Relaxed surfaces of BiSc3S6 (C2/c)

Miller indices refer to the conventional cell with roughly a = 7.5 Å, b = 22.5 Å, c = 6.5 Å, beta = 125.3°. A slab's termination, or an adsorbate's site, needn't be the most stable one. Unless it was free, the lattice is the bulk crystal's, which may come from another functional.

A (001) slab (4 Bi, 24 S and 12 Sc atoms), relaxed in r2SCAN+rVV10:
40
Lattice="7.7275 0 0 -3.8638 11.1318 0 0 0 23.1132" pbc="T T F"
S 1.36 10.096 7.127
S 5.084 2.795 7.382
S 0.954 6.484 7.35
S 4.897 6.486 7.623
S -3.098 10.161 7.624
Sc 6.806 0.932 7.728
S 0.778 2.822 7.685
Sc -0.914 4.655 7.742
Sc 2.907 8.246 7.708
Bi -0.691 8.445 7.656
Bi 4.703 2.741 9.992
S 2.97 8.307 10.144
S 6.835 0.92 10.189
Sc 0.883 2.819 10.169
S -1.065 4.665 10.2
Sc 4.726 6.479 10.2
Sc -2.98 10.176 10.185
S 2.597 0.949 10.339
S 2.778 4.662 10.323
S -1.169 8.331 10.284
S 0.885 2.8 12.83
S 4.665 6.47 12.79
S -2.881 10.183 12.774
Sc 2.695 0.956 12.929
Sc 2.717 4.653 12.913
S 0.781 6.467 12.913
Sc -1.167 8.313 12.944
S 0.608 10.212 12.924
S 4.473 2.825 12.969
Bi 2.74 8.391 13.121
Sc 4.536 2.885 15.405
Sc 0.63 6.477 15.371
S -1.063 8.31 15.428
Sc 0.637 10.199 15.385
S 2.813 0.971 15.489
Bi 0.407 2.687 15.457
S 2.546 4.646 15.491
S 2.359 8.337 15.731
S -1.239 4.647 15.763
S 6.083 1.036 15.986
